Crystal record: V2STe2 (P-6m2)

The formula and the starting structure were drawn at random, so another structure may well be more stable.

PBEsol: plane-wave DFT (VASP), gave the structure
PET-OMat-S: machine-learned potential, relaxed for itself
r2SCAN+rVV10: meta-GGA DFT (VASP), at the PBEsol geometry

Computing times, on virtual CPUs of a shared Intel Xeon server
Method | k-points | One run
PBEsol (VASP) | 11×11×4 | 2.7 min on 1 CPU
r2SCAN+rVV10 (VASP) | 11×11×4 | 10 min on 1 CPU
PET-OMat-S | n/a | under 1 s on 1 CPU
One run is the wall time to compute the 5-atom cell from scratch, at fixed geometry with those k-points, plus any analysis of its bands, orbitals and charges, which differs between methods.

The formation energy's elemental references include the S8 molecule. The density of states is a broadened average over interpolated bands, and can be 20% or more from the value at the Fermi level itself. Bulk V2STe2 was computed with parallel spins. At its relaxed geometry under PBEsol, the lower of two antiparallel starts ends within 15 meV per magnetic atom, so the true order is left open. The k-mesh alone can make changes of about 3% in the density of states, so its trend here is hardly resolved. A review of the runs doubts the density of states, as the average over energy may be far from the value at the Fermi level itself, and can even change the other way.

The crystal is hexagonal (P-6m2). Its primitive cell in POSCAR format:
V2STe2
1.0
3.2527 1.878 0
-3.2527 1.878 0
0 0 8.7054
S V Te
1 2 2
Direct
0 0 0.5
0.3333 0.6667 0
0.6667 0.3333 0.5
0.6667 0.3333 0.185
0.6667 0.3333 0.815

At 0 K, PET-OMat-S finds no imaginary vibration in a supercell of 20 atoms.

Property | Method and value
Formation energy (eV/atom) | PBEsol gives −0.431, PET-OMat-S gives −0.414
Spin moment per atom (μB) | PBEsol gives 0.24, r2SCAN+rVV10 gives 0.62
Volume per atom (Å³) | PBEsol gives 21.27, PET-OMat-S gives 22.89
Bulk modulus (GPa) | PET-OMat-S gives 34
Density of states at E_F (states/eV per atom) | PBEsol gives 0.48, r2SCAN+rVV10 gives 0.55

It has no band gap in PBEsol, and the states at the Fermi level are mainly V d.